Relaxed structures from a DFT study of gaseous Mo(vinyl)F5; name: pentafluoro(vinyl)molybdenum

They can include metastable forms and fragments. An ion may have rearranged or come apart. Learned potentials proposed many of the starting structures.

The neutral form of Mo(vinyl)F5 (2 C, 5 F, 3 H and 1 Mo atoms, singlet), relaxed in ωB97X-D3(BJ):
11
pbc="F F F"
Mo 0.379 0.989 0.507
C -0.869 -1.413 -0.968
C 0.083 -0.978 -0.16
H -0.906 -2.466 -1.237
H -1.63 -0.767 -1.387
H 0.843 -1.632 0.257
F 2.132 0.52 0.195
F 0.958 2.472 -0.402
F -0.604 2.003 1.676
F 0.711 0.094 2.081
F -1.099 1.18 -0.563

The cation of Mo(vinyl)F5 (2 C, 5 F, 3 H and 1 Mo atoms, charge +1, doublet), relaxed in ωB97X-D3(BJ):
11
pbc="F F F"
Mo 0.263 1.538 0.904
C -0.757 -1.583 -1.291
C 0.279 -1.367 -0.529
H -1.152 -2.592 -1.336
H -1.226 -0.808 -1.884
H 0.893 -1.995 0.1
F 0.813 -0.022 -0.486
F 1.925 2.075 0.58
F -0.238 2.866 1.997
F 0.348 0.21 2.103
F -1.149 1.678 -0.158

The anion of Mo(vinyl)F5 (2 C, 5 F, 3 H and 1 Mo atoms, charge -1, doublet), relaxed in ωB97X-D3(BJ):
11
pbc="F F F"
Mo 0.216 0.988 0.626
C -0.153 -1.562 -1.182
C -0.559 -0.835 -0.148
H -0.648 -2.489 -1.473
H 0.699 -1.253 -1.782
H -1.422 -1.199 0.417
F 1.396 0.739 -0.798
F 1.285 2.576 0.915
F -1.09 0.976 1.943
F 1.298 0.048 1.879
F -1.022 2.012 -0.395

The neutral form of Mo(vinyl)F4 (2 C, 4 F, 3 H and 1 Mo atoms, doublet), relaxed in ωB97X-D3(BJ):
10
pbc="F F F"
Mo 0.444 0.159 1.155
C -0.821 -0.467 -1.438
C 0.088 0.301 -0.836
H -1.411 -1.193 -0.89
H -1.002 -0.386 -2.508
H 0.679 1.031 -1.383
F -0.591 1.307 2.097
F -0.871 -1.18 1.35
F 1.732 -1.064 1.503
F 1.754 1.492 0.951

The cation of Mo(vinyl)F4 (2 C, 4 F, 3 H and 1 Mo atoms, charge +1, singlet), relaxed in ωB97X-D3(BJ):
10
pbc="F F F"
Mo 0.841 0.821 0.446
C -1.152 -0.91 -0.908
C -0.427 -0.721 0.201
H -1.817 -1.771 -0.961
H -1.122 -0.257 -1.773
H -0.462 -1.381 1.063
F 0.329 1.336 -1.198
F 2.512 0.554 -0.096
F 0.146 2.278 1.188
F 1.152 0.052 2.038

The anion of Mo(vinyl)F4 (2 C, 4 F, 3 H and 1 Mo atoms, charge -1, triplet), relaxed in ωB97X-D3(BJ):
10
pbc="F F F"
Mo 0.463 0.16 1.237
C -0.822 -0.472 -1.434
C 0.076 0.265 -0.778
H -1.432 -1.208 -0.917
H -0.982 -0.366 -2.508
H 0.666 0.993 -1.34
F -0.795 1.503 1.806
F -0.845 -1.209 1.597
F 1.84 -1.183 1.165
F 1.831 1.518 1.171
